Relaxed structures from a DFT study of interstitial H at the C core of the basal 30° Shockley partial in SiC (P63mc)

They can include metastable forms and reference structures, such as a clean host or a free molecule. Learned potentials proposed many of the starting structures, and made any amorphous part.

The defect in the dipole's cell (C448HSi448, net moment 1 μB), relaxed in r2SCAN:
897
Lattice="19.1785 -20.1684 -0.681 18.2296 20.1684 0.7312 0 0 12.3107" pbc="T T T"
Si 20.818 -2.199 0.131
C 15.387 -0.331 0.076
Si 11.857 0.282 0.099
C 17.269 -17.957 0.192
Si 20.835 -17.333 0.196
C 20.887 -15.442 0.25
C 20.897 -5.353 0.241
Si 19.106 -4.729 0.227
C 19.053 -2.834 0.155
C 24.433 -2.8 0.184
Si 15.486 -2.22 0.187
Si 26.209 -2.137 0.196
C 15.552 -15.435 0.286
Si 19.113 -14.809 0.26
C 19.14 -12.913 0.291
C 24.499 -12.923 0.315
Si 15.584 -12.288 0.324
Si 20.925 -12.289 0.291
C 15.592 -10.403 0.323
C 20.932 -10.397 0.302
Si 17.369 -9.772 0.301
Si 22.714 -9.762 0.323
C 17.361 -7.878 0.283
C 22.706 -7.86 0.317
Si 15.581 -7.26 0.298
Si 20.919 -7.244 0.283
C 15.56 -5.374 0.27
Si 13.779 -4.753 0.309
Si 24.474 -4.696 0.278
C 13.733 -2.859 0.268
C 13.805 -12.904 0.364
C 10.257 -10.39 0.427
C 26.287 -10.402 0.385
Si 12.037 -9.773 0.375
C 12.033 -7.891 0.356
Si 10.254 -7.281 0.417
Si 26.285 -7.211 0.392
C 10.251 -5.405 0.427
C 26.281 -5.299 0.358
Si 10.239 -2.338 0.446
Si 28.07 -9.768 0.451
C 28.067 -7.855 0.477
Si 8.475 -4.788 0.507
Si 29.895 -4.699 0.543
C 10.256 -0.505 0.458
C 31.673 -5.351 0.597
C 8.477 -2.914 0.563
C 29.94 -2.801 0.604
C 3.224 -2.843 0.667
Si 5.005 -2.22 0.653
Si 31.753 -2.192 0.69
C 5.09 -0.325 0.746
C 31.879 -0.297 0.837
Si 3.333 0.312 0.774
Si 8.637 0.272 0.75
Si 35.42 0.321 0.838
Si 30.142 0.344 0.91
C 3.427 2.203 0.875
Si 7.039 2.802 0.949
C 8.825 2.14 1.013
C 30.202 2.242 1.025
Si 33.739 2.845 0.962
C 7.083 4.695 1
Si 5.299 5.343 0.967
Si 7.11 7.862 1.042
Si 28.48 2.971 1.142
Si 10.695 5.296 1.123
Si 32.017 5.374 1.069
C 10.689 7.211 1.124
C 28.49 4.827 1.163
Si 26.71 5.421 1.24
C 26.709 7.298 1.232
Si 12.472 7.853 1.205
Si 28.488 7.905 1.172
C 12.464 9.754 1.216
Si 24.927 10.4 1.228
C 24.929 12.281 1.224
Si 12.472 12.923 1.248
C 24.999 2.253 1.315
C 12.496 4.683 1.256
C 23.183 4.753 1.321
Si 16.078 5.35 1.325
Si 21.405 5.373 1.341
C 16.053 7.246 1.282
C 21.384 7.265 1.309
Si 17.828 7.876 1.303
Si 23.154 7.897 1.284
C 17.818 9.765 1.292
C 23.15 9.777 1.266
Si 14.248 10.39 1.261
Si 19.597 10.399 1.293
C 14.253 12.291 1.282
C 19.603 12.293 1.3
Si 17.827 12.915 1.309
Si 23.159 12.91 1.271
C 17.852 14.805 1.34
C 23.175 14.794 1.302
Si 16.081 15.438 1.339
Si 21.411 15.432 1.339
Si 25.074 0.353 1.436
C 14.342 2.188 1.42
C 19.707 2.216 1.426
Si 12.521 2.786 1.352
Si 17.919 2.837 1.424
Si 23.224 2.865 1.37
C 17.866 4.726 1.356
C 16.132 17.334 1.401
Si 17.922 17.964 1.418
C 23.344 -0.297 1.524
Si 19.808 0.321 1.53
C 18.002 19.859 1.496
C 18.059 -0.322 1.568
Si 14.476 0.297 1.604
C 19.93 -17.959 1.721
Si 18.165 -17.329 1.739
C 16.394 -2.847 1.726
C 21.731 -2.822 1.693
Si 18.151 -2.21 1.681
Si 23.502 -2.181 1.688
C 12.713 -0.36 1.711
C 18.214 -15.439 1.794
Si 16.445 -14.805 1.824
Si 21.789 -14.812 1.799
C 21.817 -12.914 1.829
Si 18.251 -12.29 1.834
C 18.26 -10.402 1.839
Si 20.039 -9.767 1.838
C 14.699 -7.886 1.847
C 20.031 -7.871 1.824
Si 18.248 -7.253 1.815
C 18.226 -5.365 1.778
C 23.582 -5.334 1.819
Si 16.442 -4.74 1.79
Si 21.783 -4.718 1.774
C 27.207 -2.721 1.816
Si 12.842 -2.245 1.815
C 16.47 -12.913 1.854
Si 12.924 -12.276 1.913
Si 23.604 -12.291 1.852
C 12.928 -10.398 1.906
C 23.609 -10.395 1.869
Si 14.704 -9.774 1.867
Si 25.393 -9.759 1.914
C 25.388 -7.847 1.92
Si 12.919 -7.274 1.884
Si 23.598 -7.23 1.861
C 12.905 -5.393 1.868
Si 27.191 -4.654 1.903
Si 9.365 -9.775 1.974
C 9.362 -7.899 1.961
Si 7.588 -7.279 2.025
Si 28.966 -7.223 2.034
Si 11.127 -4.787 1.962
C 11.099 -2.892 1.995
C 7.594 -5.405 2.052
C 28.976 -5.318 2.051
Si 5.835 -4.752 2.111
Si 7.644 -2.256 2.139
Si 29.052 -2.159 2.144
Si 32.581 -4.722 2.16
C 5.865 -2.86 2.174
C 32.632 -2.825 2.228
Si 2.348 -2.208 2.217
Si 34.431 -2.201 2.267
C 7.744 -0.361 2.262
C 2.422 -0.313 2.292
Si 0.667 0.319 2.316
Si 5.987 0.294 2.306
Si 27.635 0.55 2.347
C 34.519 -0.306 2.366
Si 32.761 0.329 2.402
Si 4.335 2.826 2.435
C 29.274 -0.293 2.455
C 6.111 2.183 2.454
C 32.844 2.219 2.496
C 4.389 4.718 2.49
Si 9.775 2.735 2.629
Si 31.092 2.861 2.566
C 9.79 4.65 2.631
C 31.125 4.75 2.614
Si 7.998 5.313 2.563
C 8.007 7.224 2.586
C 27.62 2.369 2.705
Si 29.37 5.418 2.694
C 29.377 7.295 2.703
Si 9.792 7.85 2.653
C 9.787 9.756 2.68
Si 11.569 10.393 2.745
Si 25.852 2.918 2.824
C 25.828 4.791 2.798
Si 13.396 5.329 2.797
Si 24.054 5.397 2.844
C 13.375 7.231 2.759
C 18.722 7.255 2.849
C 24.043 7.282 2.821
Si 15.155 7.866 2.809
Si 20.494 7.885 2.845
Si 25.818 7.903 2.777
C 15.144 9.759 2.806
C 20.486 9.771 2.83
C 25.815 9.777 2.759
Si 16.926 10.394 2.829
Si 22.262 10.403 2.81
C 11.569 12.301 2.772
C 16.932 12.291 2.843
C 22.268 12.291 2.812
Si 15.152 12.915 2.831
Si 20.495 12.915 2.84
C 11.603 2.132 2.89
C 22.358 2.23 2.929
Si 15.242 2.824 2.946
C 15.192 4.714 2.865
C 20.528 4.736 2.892
Si 18.747 5.361 2.888
C 15.178 14.808 2.862
C 20.516 14.802 2.871
Si 18.749 15.436 2.889
C 18.795 17.33 2.946
C 26.055 -0.247 2.99
Si 22.448 0.335 3.044
C 17.041 2.206 2.973
Si 20.579 2.848 2.95
C 15.422 -0.336 3.132
C 20.702 -0.311 3.089
Si 17.161 0.311 3.087
C 19.053 -2.834 3.235
Si 20.817 -2.199 3.21
C 17.268 -17.956 3.269
Si 20.831 -17.331 3.274
C 20.884 -15.44 3.328
Si 19.111 -14.808 3.338
C 15.569 -5.38 3.345
C 20.897 -5.354 3.32
Si 19.106 -4.729 3.306
C 13.758 -2.875 3.334
C 24.449 -2.787 3.261
Si 15.502 -2.225 3.257
Si 26.237 -2.117 3.28
Si 11.792 0.247 3.282
C 15.552 -15.434 3.362
C 13.806 -12.904 3.441
C 19.139 -12.913 3.369
C 24.498 -12.921 3.392
Si 15.585 -12.289 3.401
Si 20.924 -12.289 3.369
C 15.594 -10.406 3.4
C 20.932 -10.397 3.38
Si 17.37 -9.773 3.379
Si 22.713 -9.762 3.402
C 12.034 -7.898 3.434
C 17.365 -7.881 3.36
C 22.706 -7.862 3.395
Si 15.586 -7.264 3.375
Si 20.919 -7.244 3.361
C 26.283 -5.299 3.434
Si 13.79 -4.766 3.385
Si 24.48 -4.689 3.355
C 10.256 -10.391 3.505
C 26.287 -10.402 3.462
Si 12.037 -9.778 3.452
Si 28.071 -9.767 3.528
Si 10.251 -7.297 3.49
Si 26.285 -7.211 3.469
C 10.246 -5.432 3.5
C 28.067 -7.855 3.554
Si 8.476 -4.796 3.589
Si 29.894 -4.7 3.626
Si 10.233 -2.329 3.605
C 31.672 -5.351 3.675
C 8.474 -2.921 3.653
C 3.213 -2.845 3.742
C 29.936 -2.803 3.694
Si 4.989 -2.221 3.728
Si 31.748 -2.187 3.775
C 5.056 -0.326 3.811
Si 3.312 0.314 3.844
C 31.86 -0.293 3.933
Si 8.58 0.26 3.864
Si 35.421 0.321 3.915
Si 30.102 0.352 4.005
C 3.42 2.205 3.953
Si 7.03 2.805 4.029
Si 33.738 2.846 4.039
Si 5.297 5.346 4.045
C 8.808 2.138 4.094
C 30.205 2.24 4.109
C 7.08 4.697 4.079
Si 32.018 5.374 4.147
Si 7.11 7.862 4.12
C 10.214 -0.513 4.151
Si 28.474 2.928 4.229
C 28.486 4.803 4.245
Si 10.7 5.299 4.198
C 10.691 7.214 4.201
C 12.504 4.688 4.326
Si 26.712 5.415 4.319
C 26.709 7.294 4.31
Si 12.473 7.854 4.282
Si 28.487 7.905 4.25
C 12.465 9.754 4.293
C 23.149 9.776 4.344
Si 14.249 10.39 4.339
Si 24.926 10.398 4.306
C 24.928 12.279 4.302
Si 12.472 12.923 4.326
Si 23.157 12.908 4.348
C 24.999 2.262 4.389
Si 12.539 2.794 4.417
Si 23.225 2.866 4.446
C 17.866 4.726 4.434
C 23.182 4.754 4.399
Si 16.078 5.349 4.403
Si 21.405 5.373 4.419
C 16.053 7.246 4.36
C 21.384 7.265 4.386
Si 17.828 7.876 4.381
Si 23.154 7.896 4.362
C 17.818 9.765 4.37
Si 19.597 10.399 4.37
C 14.253 12.291 4.36
C 19.603 12.292 4.378
Si 17.827 12.915 4.387
C 17.852 14.805 4.418
C 23.171 14.791 4.378
Si 16.081 15.438 4.417
Si 21.407 15.431 4.415
Si 25.113 0.37 4.497
C 14.36 2.19 4.489
C 19.708 2.216 4.505
Si 17.92 2.836 4.502
C 16.132 17.333 4.478
Si 17.921 17.964 4.496
C 23.363 -0.288 4.586
Si 19.805 0.32 4.612
C 18.001 19.859 4.574
C 12.852 -0.372 4.733
C 18.054 -0.321 4.651
Si 14.543 0.295 4.653
C 19.928 -17.959 4.8
Si 18.164 -17.329 4.818
C 16.394 -2.846 4.807
C 21.735 -2.819 4.768
Si 18.151 -2.209 4.761
Si 23.506 -2.173 4.76
C 18.213 -15.439 4.872
Si 16.445 -14.805 4.902
Si 21.787 -14.81 4.877
C 16.47 -12.912 4.933
C 21.816 -12.912 4.907
Si 18.251 -12.29 4.913
Si 23.605 -12.292 4.93
C 18.26 -10.402 4.917
C 23.609 -10.395 4.948
Si 14.708 -9.779 4.944
Si 20.039 -9.768 4.916
C 14.708 -7.896 4.924
C 20.031 -7.872 4.902
Si 18.248 -7.254 4.894
Si 23.598 -7.23 4.937
C 12.931 -5.425 4.943
C 18.227 -5.365 4.857
C 23.583 -5.334 4.893
Si 16.443 -4.74 4.869
Si 21.785 -4.716 4.851
C 27.198 -2.731 4.897
Si 12.879 -2.267 4.875
Si 12.924 -12.276 4.991
C 12.929 -10.399 4.984
Si 25.393 -9.759 4.992
C 9.362 -7.899 5.042
C 25.388 -7.846 4.997
Si 12.932 -7.292 4.96
Si 11.156 -4.846 5.019
Si 27.189 -4.657 4.982
C 11.172 -3.017 5.022
Si 9.364 -9.776 5.054
Si 7.587 -7.281 5.104
Si 28.965 -7.225 5.112
C 7.588 -5.408 5.129
C 28.973 -5.321 5.13
Si 5.827 -4.757 5.187
Si 32.583 -4.724 5.237
C 5.84 -2.87 5.248
Si 7.6 -2.253 5.206
Si 29.023 -2.148 5.223
C 32.637 -2.828 5.304
Si 2.346 -2.208 5.297
Si 34.433 -2.201 5.344
C 7.606 -0.36 5.311
C 2.421 -0.313 5.374
C 34.528 -0.306 5.442
Si 0.665 0.319 5.396
Si 5.918 0.302 5.377
C 29.162 -0.263 5.516
Si 32.774 0.331 5.472
C 6.096 2.188 5.53
Si 4.328 2.833 5.513
C 32.848 2.221 5.573
Si 31.096 2.863 5.64
C 4.386 4.722 5.567
Si 8.002 5.311 5.638
Si 9.8 2.739 5.689
C 9.797 4.653 5.704
C 31.126 4.752 5.691
C 8.008 7.223 5.663
Si 9.793 7.851 5.731
C 27.591 2.373 5.778
Si 29.371 5.42 5.764
C 13.375 7.232 5.836
C 29.377 7.296 5.778
C 9.787 9.756 5.757
C 25.815 9.776 5.837
Si 11.57 10.393 5.823
C 11.569 12.3 5.85
C 10.246 -0.52 5.909
C 11.642 2.154 5.947
Si 25.837 2.929 5.899
C 15.192 4.714 5.944
C 25.822 4.798 5.877
Si 13.396 5.33 5.874
Si 24.051 5.4 5.922
C 18.721 7.255 5.927
C 24.041 7.284 5.899
Si 15.155 7.866 5.887
Si 20.494 7.884 5.923
Si 25.817 7.903 5.854
C 15.144 9.759 5.884
C 20.486 9.77 5.908
Si 16.926 10.394 5.907
Si 22.262 10.402 5.888
C 16.932 12.291 5.921
C 22.267 12.291 5.89
Si 15.153 12.915 5.909
Si 20.495 12.915 5.918
C 15.179 14.807 5.94
C 20.516 14.801 5.95
C 25.948 -0.285 6.046
C 22.361 2.23 6.007
Si 15.242 2.825 6.023
Si 20.58 2.847 6.029
C 20.529 4.736 5.97
Si 18.747 5.361 5.966
Si 18.748 15.436 5.967
C 18.793 17.33 6.025
Si 22.459 0.336 6.114
Si 27.59 0.554 6.141
C 17.041 2.207 6.052
C 15.416 -0.332 6.225
C 20.71 -0.311 6.166
Si 11.879 0.264 6.177
Si 17.158 0.312 6.177
C 17.268 -17.957 6.349
C 19.054 -2.833 6.314
C 24.432 -2.8 6.34
Si 15.502 -2.221 6.341
Si 20.819 -2.199 6.288
Si 20.83 -17.33 6.352
C 15.551 -15.434 6.441
C 20.884 -15.44 6.405
Si 19.111 -14.808 6.416
C 19.14 -12.913 6.447
Si 20.924 -12.289 6.447
C 17.364 -7.88 6.439
Si 20.919 -7.244 6.439
C 15.568 -5.379 6.425
C 20.898 -5.353 6.397
Si 19.107 -4.729 6.384
Si 24.474 -4.696 6.433
C 13.756 -2.87 6.419
Si 26.209 -2.137 6.352
C 13.805 -12.904 6.52
C 24.501 -12.926 6.47
Si 15.585 -12.289 6.481
C 15.593 -10.405 6.48
C 20.932 -10.397 6.458
C 26.288 -10.403 6.54
Si 12.037 -9.777 6.531
Si 17.37 -9.773 6.457
Si 22.714 -9.762 6.479
C 12.034 -7.897 6.511
C 22.706 -7.861 6.473
Si 15.585 -7.263 6.453
Si 26.285 -7.211 6.547
C 26.281 -5.299 6.514
Si 13.789 -4.762 6.462
Si 10.255 -2.329 6.488
C 10.257 -10.392 6.584
Si 28.071 -9.768 6.606
C 28.067 -7.855 6.632
Si 10.252 -7.293 6.571
C 10.248 -5.426 6.573
Si 8.48 -4.788 6.654
Si 29.895 -4.699 6.699
C 8.487 -2.908 6.695
C 31.673 -5.35 6.752
C 3.213 -2.846 6.823
C 29.94 -2.801 6.759
Si 4.988 -2.221 6.808
Si 31.753 -2.192 6.846
Si 8.656 0.243 6.755
C 5.048 -0.327 6.902
Si 3.31 0.314 6.933
C 31.88 -0.297 6.993
Si 35.419 0.321 6.996
C 3.419 2.205 7.032
Si 30.142 0.344 7.066
C 8.849 2.112 7.148
Si 7.048 2.787 7.097
Si 33.738 2.845 7.118
Si 5.302 5.339 7.121
C 30.202 2.242 7.181
C 7.09 4.685 7.153
Si 32.017 5.374 7.225
Si 7.111 7.861 7.197
Si 28.48 2.971 7.297
C 28.49 4.827 7.319
Si 10.7 5.3 7.276
C 10.69 7.214 7.279
Si 28.488 7.904 7.329
C 12.502 4.692 7.406
Si 26.71 5.42 7.396
C 16.052 7.246 7.438
C 26.708 7.297 7.388
Si 12.473 7.854 7.36
Si 23.154 7.896 7.44
C 12.465 9.754 7.371
C 17.818 9.765 7.448
C 23.149 9.776 7.422
Si 14.249 10.39 7.417
Si 19.597 10.399 7.448
Si 24.926 10.398 7.384
C 14.253 12.291 7.437
C 24.928 12.279 7.381
Si 12.472 12.923 7.404
Si 23.157 12.907 7.427
C 24.999 2.253 7.471
Si 12.537 2.799 7.492
Si 23.224 2.865 7.527
C 17.866 4.726 7.512
C 23.182 4.753 7.477
Si 16.077 5.35 7.481
Si 21.405 5.373 7.497
C 21.384 7.265 7.465
Si 17.828 7.876 7.459
C 19.603 12.292 7.457
Si 17.827 12.915 7.465
C 17.852 14.805 7.497
C 23.171 14.79 7.458
Si 16.08 15.438 7.495
Si 21.407 15.43 7.494
Si 25.074 0.353 7.592
C 14.351 2.192 7.567
C 19.707 2.216 7.582
Si 17.919 2.837 7.58
C 16.131 17.334 7.557
Si 17.921 17.964 7.576
C 18.058 -0.321 7.73
C 23.344 -0.297 7.681
Si 14.481 0.299 7.728
Si 19.807 0.321 7.69
C 18 19.859 7.656
C 21.731 -2.822 7.85
Si 18.151 -2.209 7.841
Si 23.502 -2.181 7.844
C 12.722 -0.354 7.787
C 19.93 -17.959 7.878
Si 18.165 -17.329 7.896
C 18.214 -15.439 7.95
C 18.226 -5.364 7.935
Si 16.442 -4.739 7.947
Si 21.783 -4.717 7.93
C 16.393 -2.845 7.887
Si 12.842 -2.241 7.942
Si 16.445 -14.805 7.98
Si 21.791 -14.813 7.953
C 16.471 -12.913 8.011
C 21.818 -12.915 7.984
Si 18.251 -12.29 7.991
Si 23.606 -12.293 8.007
C 18.26 -10.401 7.996
C 23.61 -10.396 8.024
Si 14.704 -9.773 8.022
Si 20.038 -9.767 7.994
C 14.698 -7.884 8.001
C 20.031 -7.871 7.98
Si 12.918 -7.272 8.037
Si 18.248 -7.252 7.971
Si 23.598 -7.23 8.016
C 12.904 -5.39 8.018
C 23.582 -5.334 7.974
C 27.207 -2.721 7.971
Si 12.924 -12.275 8.07
C 12.928 -10.398 8.063
Si 9.365 -9.774 8.132
Si 25.393 -9.759 8.069
C 9.363 -7.897 8.121
C 25.388 -7.847 8.075
Si 11.127 -4.778 8.084
Si 27.191 -4.654 8.059
C 11.095 -2.88 8.069
Si 7.589 -7.277 8.179
Si 28.966 -7.224 8.189
C 7.596 -5.402 8.202
C 28.976 -5.318 8.206
Si 5.835 -4.752 8.261
Si 32.581 -4.722 8.316
C 5.866 -2.86 8.318
Si 7.645 -2.256 8.267
Si 29.052 -2.159 8.299
C 7.754 -0.363 8.327
C 32.632 -2.825 8.384
Si 2.349 -2.208 8.376
Si 34.431 -2.201 8.423
Si 5.995 0.291 8.424
C 2.423 -0.313 8.458
C 34.519 -0.306 8.523
Si 0.668 0.319 8.477
Si 27.636 0.55 8.503
C 29.274 -0.293 8.61
Si 32.761 0.329 8.558
C 6.118 2.178 8.602
Si 4.34 2.824 8.587
C 4.392 4.716 8.644
C 32.844 2.219 8.652
Si 31.092 2.861 8.722
Si 8.002 5.31 8.715
C 8.008 7.222 8.741
Si 9.792 2.732 8.768
C 9.794 4.649 8.779
C 31.125 4.75 8.77
Si 29.37 5.418 8.85
Si 9.792 7.85 8.809
C 9.787 9.756 8.835
C 27.62 2.369 8.86
C 13.375 7.232 8.915
C 29.377 7.296 8.859
Si 25.818 7.904 8.933
C 25.816 9.778 8.915
Si 11.569 10.393 8.901
C 11.569 12.3 8.927
C 11.63 2.159 9.026
Si 25.852 2.918 8.98
C 15.19 4.714 9.021
C 20.528 4.736 9.048
C 25.828 4.791 8.953
Si 13.395 5.33 8.953
Si 18.746 5.361 9.044
Si 24.055 5.397 9
C 18.721 7.255 9.005
C 24.043 7.282 8.976
Si 15.154 7.866 8.965
Si 20.494 7.885 9.001
C 15.144 9.759 8.962
C 20.486 9.771 8.986
Si 16.925 10.394 8.984
Si 22.262 10.403 8.966
C 16.932 12.291 8.999
C 22.268 12.291 8.969
Si 15.152 12.915 8.986
Si 20.495 12.915 8.996
C 15.178 14.808 9.018
C 20.517 14.802 9.029
Si 18.749 15.436 9.045
C 26.055 -0.247 9.145
C 17.037 2.206 9.129
C 22.357 2.23 9.085
Si 15.239 2.824 9.102
Si 20.577 2.848 9.107
C 18.795 17.33 9.104
C 20.7 -0.311 9.247
Si 17.144 0.311 9.246
Si 22.447 0.335 9.201
C 15.391 -0.332 9.288
Si 11.838 0.281 9.305
C 17.269 -17.957 9.425
Si 20.837 -17.334 9.429
C 19.051 -2.834 9.393
C 24.449 -2.787 9.416
Si 15.486 -2.22 9.413
Si 20.815 -2.199 9.367
Si 26.237 -2.118 9.435
C 15.552 -15.434 9.518
C 20.888 -15.443 9.483
Si 19.113 -14.809 9.493
C 19.141 -12.914 9.524
C 24.499 -12.923 9.548
Si 20.925 -12.29 9.525
C 20.932 -10.398 9.536
Si 17.369 -9.771 9.535
C 17.361 -7.878 9.516
Si 15.581 -7.259 9.531
Si 20.918 -7.244 9.517
C 15.56 -5.373 9.501
C 20.896 -5.353 9.476
Si 13.779 -4.753 9.538
Si 19.105 -4.728 9.462
Si 24.48 -4.689 9.51
C 13.733 -2.859 9.487
C 13.806 -12.904 9.597
Si 15.585 -12.288 9.557
C 15.592 -10.403 9.556
C 26.288 -10.403 9.617
Si 12.037 -9.772 9.608
Si 22.713 -9.763 9.557
C 12.033 -7.889 9.589
C 22.705 -7.862 9.55
Si 10.255 -7.279 9.644
Si 26.285 -7.211 9.624
C 10.252 -5.403 9.647
C 26.283 -5.299 9.59
C 10.257 -10.389 9.662
Si 28.071 -9.768 9.684
C 28.067 -7.855 9.709
Si 8.476 -4.787 9.737
Si 10.235 -2.331 9.658
C 31.672 -5.351 9.83
Si 29.894 -4.7 9.781
C 8.476 -2.913 9.787
C 29.936 -2.803 9.849
C 10.242 -0.49 9.777
C 3.225 -2.842 9.898
Si 5.007 -2.221 9.881
Si 31.748 -2.187 9.93
Si 8.598 0.27 9.912
C 5.102 -0.326 9.964
Si 3.339 0.312 10.002
C 31.86 -0.293 10.089
Si 35.422 0.321 10.073
C 3.43 2.202 10.107
Si 30.102 0.352 10.161
C 8.823 2.136 10.232
Si 7.041 2.802 10.177
Si 33.739 2.846 10.194
C 7.083 4.695 10.231
Si 5.3 5.343 10.199
C 30.205 2.24 10.265
Si 32.018 5.375 10.302
Si 7.111 7.861 10.274
Si 28.474 2.928 10.384
C 28.486 4.803 10.4
Si 10.698 5.297 10.354
C 10.689 7.212 10.357
Si 12.472 7.852 10.438
Si 28.487 7.907 10.406
C 12.464 9.753 10.449
C 24.999 2.262 10.545
C 12.501 4.69 10.485
Si 26.712 5.416 10.474
C 16.052 7.245 10.516
C 21.384 7.265 10.542
C 26.71 7.295 10.465
Si 17.828 7.876 10.537
Si 23.154 7.897 10.517
C 17.818 9.765 10.525
C 23.15 9.777 10.499
Si 14.248 10.39 10.494
Si 19.597 10.399 10.526
Si 24.927 10.401 10.461
C 14.253 12.291 10.515
C 19.603 12.292 10.534
C 24.93 12.282 10.457
Si 12.472 12.923 10.481
Si 17.827 12.915 10.543
Si 23.159 12.91 10.503
C 23.176 14.794 10.534
C 14.351 2.192 10.647
Si 12.534 2.797 10.574
Si 23.225 2.866 10.601
C 17.864 4.725 10.59
C 23.182 4.754 10.554
Si 16.076 5.348 10.559
Si 21.405 5.374 10.574
C 17.853 14.805 10.574
Si 16.081 15.438 10.573
Si 21.412 15.432 10.571
C 16.133 17.333 10.634
C 23.364 -0.289 10.741
Si 25.114 0.37 10.652
C 19.704 2.215 10.661
Si 17.915 2.835 10.659
Si 17.922 17.964 10.653
C 18.002 19.859 10.733
C 18.041 -0.32 10.807
Si 14.5 0.297 10.817
Si 19.797 0.32 10.767
C 21.735 -2.82 10.924
Si 18.142 -2.209 10.917
Si 23.507 -2.174 10.916
H 10.393 -0.433 10.874
C 12.775 -0.35 10.89
C 19.933 -17.96 10.954
Si 18.167 -17.33 10.973
C 18.215 -15.44 11.027
Si 21.79 -14.813 11.032
Si 18.246 -7.252 11.049
C 18.222 -5.363 11.012
C 23.583 -5.334 11.048
Si 16.435 -4.737 11.024
Si 21.785 -4.716 11.006
C 16.381 -2.842 10.963
Si 12.848 -2.242 11.033
Si 16.446 -14.806 11.057
C 16.47 -12.912 11.088
C 21.817 -12.914 11.062
Si 12.924 -12.274 11.146
Si 18.251 -12.29 11.068
Si 23.605 -12.292 11.085
C 12.928 -10.396 11.139
C 18.259 -10.401 11.073
C 23.61 -10.395 11.102
Si 14.705 -9.773 11.1
Si 20.038 -9.767 11.071
Si 25.394 -9.759 11.147
C 14.7 -7.887 11.079
C 20.029 -7.871 11.057
Si 12.923 -7.275 11.116
Si 23.598 -7.23 11.092
C 12.913 -5.399 11.099
Si 27.189 -4.658 11.137
C 27.198 -2.731 11.052
Si 9.366 -9.769 11.209
C 9.366 -7.888 11.196
C 25.388 -7.847 11.153
Si 11.139 -4.796 11.178
C 11.119 -2.933 11.183
Si 7.589 -7.276 11.258
Si 28.965 -7.225 11.267
C 7.595 -5.402 11.283
C 28.973 -5.322 11.285
Si 5.835 -4.751 11.342
Si 32.583 -4.724 11.392
C 5.864 -2.861 11.403
Si 7.637 -2.25 11.361
Si 29.022 -2.148 11.378
C 32.637 -2.828 11.459
Si 2.356 -2.208 11.452
Si 34.433 -2.201 11.499
C 7.728 -0.354 11.465
C 2.438 -0.313 11.529
Si 5.988 0.297 11.532
C 34.526 -0.306 11.597
Si 0.675 0.318 11.551
Si 32.773 0.331 11.627
C 29.162 -0.262 11.671
C 6.114 2.186 11.684
C 32.848 2.221 11.729
Si 4.339 2.827 11.667
C 4.39 4.718 11.722
Si 31.096 2.863 11.796
C 31.126 4.752 11.847
Si 7.999 5.312 11.794
C 8.007 7.223 11.819
C 27.591 2.373 11.933
Si 9.785 2.734 11.85
C 9.792 4.649 11.86
Si 29.372 5.421 11.919
C 29.378 7.297 11.933
Si 9.792 7.849 11.886
C 9.787 9.755 11.913
C 25.822 4.798 12.032
Si 13.392 5.326 12.034
C 13.374 7.229 11.994
Si 15.153 7.865 12.043
Si 25.818 7.905 12.009
C 15.143 9.758 12.039
C 25.817 9.78 11.992
Si 11.569 10.392 11.978
Si 22.263 10.403 12.043
C 11.569 12.3 12.005
C 22.269 12.292 12.046
C 11.624 2.155 12.107
Si 25.838 2.929 12.054
C 15.189 4.712 12.101
C 20.529 4.736 12.125
Si 18.747 5.361 12.121
Si 24.052 5.401 12.077
C 18.722 7.255 12.082
C 24.042 7.285 12.054
Si 20.494 7.885 12.079
C 20.486 9.771 12.063
Si 16.925 10.394 12.062
C 16.932 12.291 12.076
Si 15.153 12.915 12.064
Si 20.496 12.916 12.073
C 15.179 14.807 12.096
C 20.519 14.803 12.105
Si 18.751 15.437 12.122
C 25.948 -0.285 12.201
C 17.034 2.206 12.21
C 22.361 2.23 12.161
Si 15.234 2.822 12.183
Si 20.579 2.847 12.183
C 18.799 17.332 12.181
C 20.708 -0.311 12.318
Si 17.141 0.311 12.334
Si 22.458 0.336 12.267
Si 27.59 0.554 12.296
